Relaxed structures from a DFT study of RhO(cod) adsorbed on Rh(211)

They can include metastable forms and reference structures, such as a clean host or a free molecule. Learned potentials proposed many of the starting structures, and made any amorphous part.

A slab (C8H12ORh121), relaxed in rev-vdW-DF2 with the first 60 atoms held:
142
Lattice="13.4753 0 0 -2.6951 13.2031 0 0 0 27.5" pbc="T T F"
Rh 6.738 0 6
Rh -0.27 1.32 6
Rh 6.199 2.641 6
Rh -0.808 3.961 6
Rh 5.66 5.281 6
Rh -1.347 6.601 6
Rh 5.121 7.922 6
Rh -1.887 9.242 6
Rh 4.582 10.562 6
Rh -2.426 11.883 6
Rh 2.156 0.44 6.778
Rh 8.624 1.76 6.778
Rh 1.617 3.081 6.778
Rh 8.085 4.401 6.778
Rh 1.078 5.721 6.778
Rh 7.546 7.042 6.778
Rh 0.539 8.362 6.778
Rh 7.007 9.682 6.778
Rh 0 11.002 6.778
Rh 6.468 12.323 6.778
Rh 11.05 0.88 7.556
Rh 4.043 2.2 7.556
Rh 10.511 3.521 7.556
Rh 3.504 4.841 7.556
Rh 9.972 6.161 7.556
Rh 2.965 7.482 7.556
Rh 9.433 8.802 7.556
Rh 2.426 10.122 7.556
Rh 8.894 11.443 7.556
Rh 1.887 12.763 7.556
Rh 0 0 8.334
Rh 6.468 1.32 8.334
Rh -0.539 2.641 8.334
Rh 5.929 3.961 8.334
Rh -1.078 5.281 8.334
Rh 5.39 6.601 8.334
Rh -1.617 7.922 8.334
Rh 4.851 9.242 8.334
Rh -2.156 10.562 8.334
Rh 4.312 11.883 8.334
Rh 8.894 0.44 9.112
Rh 1.887 1.76 9.112
Rh 8.355 3.081 9.112
Rh 1.347 4.401 9.112
Rh 7.816 5.721 9.112
Rh 0.808 7.042 9.112
Rh 7.277 8.362 9.112
Rh 0.27 9.682 9.112
Rh 6.738 11.002 9.112
Rh -0.269 12.323 9.112
Rh 4.312 0.88 9.89
Rh 10.78 2.2 9.89
Rh 3.773 3.521 9.89
Rh 10.241 4.841 9.89
Rh 3.234 6.161 9.89
Rh 9.702 7.482 9.89
Rh 2.695 8.802 9.89
Rh 9.163 10.122 9.89
Rh 2.156 11.443 9.89
Rh 8.624 12.763 9.89
Rh 6.174 2.628 10.649
Rh 12.117 6.601 10.648
Rh 13.187 1.316 10.655
Rh 12.646 3.958 10.653
Rh 5.638 5.278 10.661
Rh 5.093 7.923 10.651
Rh 11.573 9.238 10.652
Rh 4.559 10.557 10.654
Rh 11.033 11.879 10.654
Rh 4.02 13.197 10.654
Rh 2.127 0.438 11.396
Rh 8.589 1.754 11.393
Rh 1.586 3.075 11.398
Rh 8.045 4.398 11.405
Rh 1.049 5.713 11.397
Rh 7.508 7.03 11.405
Rh 0.513 8.352 11.396
Rh 6.974 9.672 11.395
Rh -0.029 10.996 11.394
Rh 6.433 12.313 11.392
Rh 11.045 0.88 12.174
Rh 4.038 2.221 12.196
Rh 10.506 3.522 12.175
Rh 3.498 4.84 12.169
Rh 9.967 6.161 12.173
Rh 2.971 7.461 12.198
Rh 9.432 8.802 12.171
Rh 2.425 10.116 12.18
Rh 8.892 11.443 12.173
Rh 1.883 12.768 12.18
Rh 6.469 1.323 13.035
Rh 12.935 2.639 13.037
Rh 5.934 3.955 13.038
Rh 12.393 5.292 13.035
Rh 11.855 7.927 13.031
Rh 4.853 9.243 13.036
Rh -2.154 10.565 13.037
Rh 4.31 11.883 13.039
Rh 10.776 13.201 13.034
Rh 5.395 6.609 13.053
Rh 8.881 0.433 13.694
Rh 1.875 1.766 13.694
Rh 8.358 3.065 13.694
Rh 1.299 4.391 13.686
Rh 7.792 5.718 13.733
Rh 0.798 7.033 13.694
Rh 7.278 8.376 13.699
Rh 0.259 9.682 13.693
Rh 6.727 11.004 13.695
Rh -0.28 12.322 13.693
Rh 4.25 0.871 14.41
Rh 10.734 2.179 14.412
Rh 10.194 4.831 14.412
Rh 9.665 7.477 14.405
Rh 2.631 8.786 14.411
Rh 9.117 10.12 14.411
Rh 2.095 11.431 14.413
Rh 8.567 12.752 14.413
Rh 3.736 3.462 14.504
Rh 3.166 6.196 14.503
Rh 5.745 5.286 15.476
O 3.687 4.879 15.84
H 6.999 7.693 15.941
H 7.488 3.215 15.956
H 9.157 4.856 16.387
C 7.195 4.062 16.601
C 6.778 6.854 16.624
H 4.747 7.507 16.615
H 5.309 3.124 16.967
C 5.436 6.764 17.038
C 8.335 4.883 17.144
C 5.94 3.982 17.224
H 8.842 6.987 17.164
C 7.973 6.354 17.418
H 8.756 4.398 18.045
H 3.854 5.924 18.168
C 4.938 6.069 18.279
C 5.607 4.701 18.518
H 7.781 6.513 18.492
H 4.931 4.07 19.112
H 6.526 4.819 19.114
H 5.08 6.729 19.156

A slab (C8H12ORh121), relaxed in rev-vdW-DF2 with the first 60 atoms held:
142
Lattice="13.4753 0 0 -2.6951 13.2031 0 0 0 27.5" pbc="T T F"
Rh 6.738 0 6
Rh -0.27 1.32 6
Rh 6.199 2.641 6
Rh -0.808 3.961 6
Rh 5.66 5.281 6
Rh -1.347 6.601 6
Rh 5.121 7.922 6
Rh -1.887 9.242 6
Rh 4.582 10.562 6
Rh -2.426 11.883 6
Rh 2.156 0.44 6.778
Rh 8.624 1.76 6.778
Rh 1.617 3.081 6.778
Rh 8.085 4.401 6.778
Rh 1.078 5.721 6.778
Rh 7.546 7.042 6.778
Rh 0.539 8.362 6.778
Rh 7.007 9.682 6.778
Rh 0 11.002 6.778
Rh 6.468 12.323 6.778
Rh 11.05 0.88 7.556
Rh 4.043 2.2 7.556
Rh 10.511 3.521 7.556
Rh 3.504 4.841 7.556
Rh 9.972 6.161 7.556
Rh 2.965 7.482 7.556
Rh 9.433 8.802 7.556
Rh 2.426 10.122 7.556
Rh 8.894 11.443 7.556
Rh 1.887 12.763 7.556
Rh 0 0 8.334
Rh 6.468 1.32 8.334
Rh -0.539 2.641 8.334
Rh 5.929 3.961 8.334
Rh -1.078 5.281 8.334
Rh 5.39 6.601 8.334
Rh -1.617 7.922 8.334
Rh 4.851 9.242 8.334
Rh -2.156 10.562 8.334
Rh 4.312 11.883 8.334
Rh 8.894 0.44 9.112
Rh 1.887 1.76 9.112
Rh 8.355 3.081 9.112
Rh 1.347 4.401 9.112
Rh 7.816 5.721 9.112
Rh 0.808 7.042 9.112
Rh 7.277 8.362 9.112
Rh 0.27 9.682 9.112
Rh 6.738 11.002 9.112
Rh -0.269 12.323 9.112
Rh 4.312 0.88 9.89
Rh 10.78 2.2 9.89
Rh 3.773 3.521 9.89
Rh 10.241 4.841 9.89
Rh 3.234 6.161 9.89
Rh 9.702 7.482 9.89
Rh 2.695 8.802 9.89
Rh 9.163 10.122 9.89
Rh 2.156 11.443 9.89
Rh 8.624 12.763 9.89
Rh 12.649 3.958 10.649
Rh 12.117 6.602 10.648
Rh 13.186 1.315 10.652
Rh 6.175 2.64 10.664
Rh 5.642 5.281 10.665
Rh 5.097 7.918 10.66
Rh 11.572 9.236 10.653
Rh 4.559 10.556 10.652
Rh 11.031 11.878 10.651
Rh 4.021 13.201 10.654
Rh 2.126 0.436 11.393
Rh 8.588 1.759 11.394
Rh 1.586 3.075 11.395
Rh 8.05 4.408 11.428
Rh 1.052 5.713 11.394
Rh 7.514 7.019 11.424
Rh 0.518 8.353 11.392
Rh 6.976 9.668 11.393
Rh -0.03 10.995 11.392
Rh 6.432 12.313 11.39
Rh 11.043 0.879 12.168
Rh 4.037 2.22 12.197
Rh 10.508 3.531 12.172
Rh 3.497 4.842 12.173
Rh 9.964 6.155 12.171
Rh 2.97 7.461 12.198
Rh 9.437 8.795 12.175
Rh 2.424 10.118 12.179
Rh 8.891 11.44 12.174
Rh 1.882 12.769 12.18
Rh 6.466 1.316 13.039
Rh 12.931 2.639 13.032
Rh 5.943 3.949 13.027
Rh -1.075 5.297 13.027
Rh 11.849 7.927 13.033
Rh 4.85 9.247 13.034
Rh -2.155 10.563 13.035
Rh 4.308 11.882 13.037
Rh 10.774 13.199 13.033
Rh 5.39 6.603 13.06
Rh 8.878 0.434 13.691
Rh 1.861 1.757 13.686
Rh 8.361 3.06 13.696
Rh 1.291 4.393 13.681
Rh 0.788 7.036 13.69
Rh 7.265 8.395 13.682
Rh 0.259 9.682 13.691
Rh 6.722 11.009 13.693
Rh -0.283 12.319 13.691
Rh 7.781 5.71 13.944
Rh 4.241 0.873 14.411
Rh 10.742 2.166 14.405
Rh 10.251 4.796 14.401
Rh 9.677 7.495 14.419
Rh 2.629 8.787 14.41
Rh 9.113 10.138 14.409
Rh 2.092 11.432 14.414
Rh 8.565 12.753 14.409
Rh 3.7 3.464 14.496
Rh 3.157 6.206 14.503
Rh 5.613 5.31 15.517
H 6.579 7.753 15.759
O 3.676 4.888 15.861
H 8.386 3.226 16.044
C 8.126 6.281 15.964
H 8.865 7.196 16.051
C 6.791 6.822 16.337
H 6.102 2.879 16.503
H 9.805 5.005 16.517
C 8.747 5.199 16.848
C 6.526 3.825 16.863
C 8.028 3.841 16.899
C 5.701 4.65 17.638
H 8.368 3.293 17.801
H 4.675 4.315 17.806
C 6.399 7.046 17.794
H 5.443 7.593 17.789
H 8.88 5.616 17.864
H 7.139 7.708 18.287
C 6.218 5.728 18.563
H 7.166 5.406 19.022
H 5.507 5.875 19.388

A slab (C8H12ORh121), relaxed in rev-vdW-DF2 with the first 60 atoms held:
142
Lattice="13.4753 0 0 -2.6951 13.2031 0 0 0 27.5" pbc="T T F"
Rh 6.738 0 6
Rh -0.27 1.32 6
Rh 6.199 2.641 6
Rh -0.808 3.961 6
Rh 5.66 5.281 6
Rh -1.347 6.601 6
Rh 5.121 7.922 6
Rh -1.887 9.242 6
Rh 4.582 10.562 6
Rh -2.426 11.883 6
Rh 2.156 0.44 6.778
Rh 8.624 1.76 6.778
Rh 1.617 3.081 6.778
Rh 8.085 4.401 6.778
Rh 1.078 5.721 6.778
Rh 7.546 7.042 6.778
Rh 0.539 8.362 6.778
Rh 7.007 9.682 6.778
Rh 0 11.002 6.778
Rh 6.468 12.323 6.778
Rh 11.05 0.88 7.556
Rh 4.043 2.2 7.556
Rh 10.511 3.521 7.556
Rh 3.504 4.841 7.556
Rh 9.972 6.161 7.556
Rh 2.965 7.482 7.556
Rh 9.433 8.802 7.556
Rh 2.426 10.122 7.556
Rh 8.894 11.443 7.556
Rh 1.887 12.763 7.556
Rh 0 0 8.334
Rh 6.468 1.32 8.334
Rh -0.539 2.641 8.334
Rh 5.929 3.961 8.334
Rh -1.078 5.281 8.334
Rh 5.39 6.601 8.334
Rh -1.617 7.922 8.334
Rh 4.851 9.242 8.334
Rh -2.156 10.562 8.334
Rh 4.312 11.883 8.334
Rh 8.894 0.44 9.112
Rh 1.887 1.76 9.112
Rh 8.355 3.081 9.112
Rh 1.347 4.401 9.112
Rh 7.816 5.721 9.112
Rh 0.808 7.042 9.112
Rh 7.277 8.362 9.112
Rh 0.27 9.682 9.112
Rh 6.738 11.002 9.112
Rh -0.269 12.323 9.112
Rh 4.312 0.88 9.89
Rh 10.78 2.2 9.89
Rh 3.773 3.521 9.89
Rh 10.241 4.841 9.89
Rh 3.234 6.161 9.89
Rh 9.702 7.482 9.89
Rh 2.695 8.802 9.89
Rh 9.163 10.122 9.89
Rh 2.156 11.443 9.89
Rh 8.624 12.763 9.89
Rh 6.717 0.001 10.646
Rh 5.638 5.273 10.649
Rh 5.093 7.907 10.635
Rh 13.188 1.314 10.652
Rh 6.173 2.637 10.653
Rh 12.649 3.956 10.65
Rh 12.11 6.602 10.655
Rh 11.57 9.24 10.657
Rh 4.552 10.564 10.65
Rh 11.04 11.878 10.65
Rh 2.129 0.423 11.399
Rh 8.594 1.752 11.389
Rh 1.588 3.069 11.392
Rh 8.051 4.394 11.391
Rh 1.045 5.717 11.394
Rh 7.51 7.037 11.397
Rh 0.519 8.364 11.406
Rh 6.972 9.678 11.399
Rh -0.022 10.989 11.403
Rh 6.436 12.314 11.403
Rh 11.051 0.878 12.175
Rh 4.042 2.177 12.199
Rh 10.507 3.522 12.173
Rh 3.5 4.833 12.178
Rh 9.972 6.166 12.177
Rh 2.965 7.488 12.195
Rh 9.431 8.803 12.179
Rh 2.422 10.151 12.24
Rh 8.877 11.438 12.181
Rh 1.884 12.755 12.183
Rh 13.463 0 13.033
Rh 6.478 1.324 13.008
Rh 12.931 2.643 13.034
Rh 5.929 3.96 13.039
Rh 12.385 5.276 13.029
Rh 5.394 6.598 13.019
Rh -1.611 7.929 13.039
Rh 4.871 9.238 12.972
Rh 11.314 10.569 13.042
Rh 4.331 11.907 13.039
Rh 8.899 0.459 13.696
Rh 1.849 1.758 13.686
Rh 8.346 3.088 13.691
Rh 1.318 4.399 13.685
Rh 7.804 5.718 13.693
Rh 0.79 7.029 13.694
Rh 7.274 8.353 13.705
Rh 0.271 9.684 13.723
Rh -0.284 12.303 13.685
Rh 6.709 10.986 13.764
Rh 4.232 0.908 14.435
Rh 10.734 2.199 14.413
Rh 3.695 3.503 14.404
Rh 10.184 4.831 14.413
Rh 3.188 6.094 14.416
Rh 9.652 7.466 14.415
Rh 9.108 10.109 14.417
Rh 8.572 12.752 14.415
Rh 2.624 8.725 14.466
Rh 2.19 11.512 14.587
Rh 4.548 10.463 15.286
H 7.476 0.592 15.576
O 3.706 8.83 15.971
H 3.825 0.46 16.266
C 2.044 12.97 16.34
H 0.517 11.487 16.509
H 6.312 12.027 16.46
C 7.342 0.195 16.611
C 1.597 11.643 16.649
C 5.234 12.017 16.672
H 5.749 1.556 16.88
C 5.897 0.475 17.034
H 7.989 0.843 17.235
H 2.015 9.682 17.345
C 4.772 10.902 17.397
H 5.534 10.155 17.648
C 2.134 10.713 17.711
H 5.79 0.316 18.121
C 3.551 10.858 18.298
H 1.432 10.8 18.564
H 3.676 9.99 18.964
H 3.588 11.74 18.958

A slab (C8H12ORh121), relaxed in rev-vdW-DF2 with the first 60 atoms held:
142
Lattice="13.4753 0 0 -2.6951 13.2031 0 0 0 27.5" pbc="T T F"
Rh 6.738 0 6
Rh -0.27 1.32 6
Rh 6.199 2.641 6
Rh -0.808 3.961 6
Rh 5.66 5.281 6
Rh -1.347 6.601 6
Rh 5.121 7.922 6
Rh -1.887 9.242 6
Rh 4.582 10.562 6
Rh -2.426 11.883 6
Rh 2.156 0.44 6.778
Rh 8.624 1.76 6.778
Rh 1.617 3.081 6.778
Rh 8.085 4.401 6.778
Rh 1.078 5.721 6.778
Rh 7.546 7.042 6.778
Rh 0.539 8.362 6.778
Rh 7.007 9.682 6.778
Rh 0 11.002 6.778
Rh 6.468 12.323 6.778
Rh 11.05 0.88 7.556
Rh 4.043 2.2 7.556
Rh 10.511 3.521 7.556
Rh 3.504 4.841 7.556
Rh 9.972 6.161 7.556
Rh 2.965 7.482 7.556
Rh 9.433 8.802 7.556
Rh 2.426 10.122 7.556
Rh 8.894 11.443 7.556
Rh 1.887 12.763 7.556
Rh 0 0 8.334
Rh 6.468 1.32 8.334
Rh -0.539 2.641 8.334
Rh 5.929 3.961 8.334
Rh -1.078 5.281 8.334
Rh 5.39 6.601 8.334
Rh -1.617 7.922 8.334
Rh 4.851 9.242 8.334
Rh -2.156 10.562 8.334
Rh 4.312 11.883 8.334
Rh 8.894 0.44 9.112
Rh 1.887 1.76 9.112
Rh 8.355 3.081 9.112
Rh 1.347 4.401 9.112
Rh 7.816 5.721 9.112
Rh 0.808 7.042 9.112
Rh 7.277 8.362 9.112
Rh 0.27 9.682 9.112
Rh 6.738 11.002 9.112
Rh -0.269 12.323 9.112
Rh 4.312 0.88 9.89
Rh 10.78 2.2 9.89
Rh 3.773 3.521 9.89
Rh 10.241 4.841 9.89
Rh 3.234 6.161 9.89
Rh 9.702 7.482 9.89
Rh 2.695 8.802 9.89
Rh 9.163 10.122 9.89
Rh 2.156 11.443 9.89
Rh 8.624 12.763 9.89
Rh 13.192 1.312 10.646
Rh 6.186 2.643 10.65
Rh 12.645 3.971 10.633
Rh 5.644 5.279 10.656
Rh 12.108 6.6 10.653
Rh 5.104 7.918 10.655
Rh 11.57 9.237 10.657
Rh 4.563 10.558 10.654
Rh 11.028 11.875 10.65
Rh 4.024 13.199 10.652
Rh 2.12 0.443 11.409
Rh 8.592 1.753 11.395
Rh 1.585 3.088 11.412
Rh 8.057 4.393 11.397
Rh 1.052 5.694 11.43
Rh 7.516 7.037 11.397
Rh 0.506 8.344 11.4
Rh 6.978 9.683 11.4
Rh -0.033 10.995 11.394
Rh 6.438 12.321 11.398
Rh 11.044 0.881 12.171
Rh 4.042 2.202 12.168
Rh 10.501 3.51 12.189
Rh 3.476 4.83 12.188
Rh 9.967 6.162 12.179
Rh 2.964 7.474 12.173
Rh 9.428 8.81 12.181
Rh 2.423 10.12 12.174
Rh 8.89 11.468 12.2
Rh 1.883 12.762 12.17
Rh 12.911 2.65 12.929
Rh 6.468 1.333 13.038
Rh 5.915 3.969 13.03
Rh 12.383 5.293 12.994
Rh 5.385 6.6 13.048
Rh 11.854 7.93 13.041
Rh 4.851 9.242 13.034
Rh -2.151 10.566 13.039
Rh 4.316 11.881 13.043
Rh -2.683 13.198 13.026
Rh 8.85 0.434 13.688
Rh 1.895 1.765 13.711
Rh 8.35 3.069 13.697
Rh 7.796 5.721 13.693
Rh 0.8 7.033 13.699
Rh 7.266 8.368 13.695
Rh 0.259 9.681 13.695
Rh 6.743 11.032 13.703
Rh -0.276 12.318 13.698
Rh 1.243 4.354 14.002
Rh 4.281 0.849 14.402
Rh 3.742 3.494 14.414
Rh 10.166 4.839 14.415
Rh 3.183 6.153 14.41
Rh 9.64 7.474 14.414
Rh 2.642 8.795 14.41
Rh 9.106 10.12 14.415
Rh 2.104 11.427 14.41
Rh 10.73 2.24 14.492
Rh 8.66 12.739 14.515
Rh -0.087 2.191 15.444
O 11.686 1.056 15.738
H 12.08 4.458 15.662
H 0.46 5.845 15.889
C 0.672 4.761 16.05
C -0.581 4.021 16.291
H 3.253 3.152 16.4
H 2.13 1.097 16.56
C 1.558 1.966 16.912
H 2.57 5.324 16.901
C 2.412 3.19 17.148
C 1.768 4.584 17.086
C 0.335 1.702 17.548
H 0.018 0.658 17.623
H 11.316 3.391 17.565
C 12.35 3.749 17.691
H 2.936 3.071 18.117
H 1.347 4.851 18.075
H 12.285 4.704 18.249
C -0.329 2.694 18.479
H 0.439 3.174 19.109
H 12.471 2.162 19.163
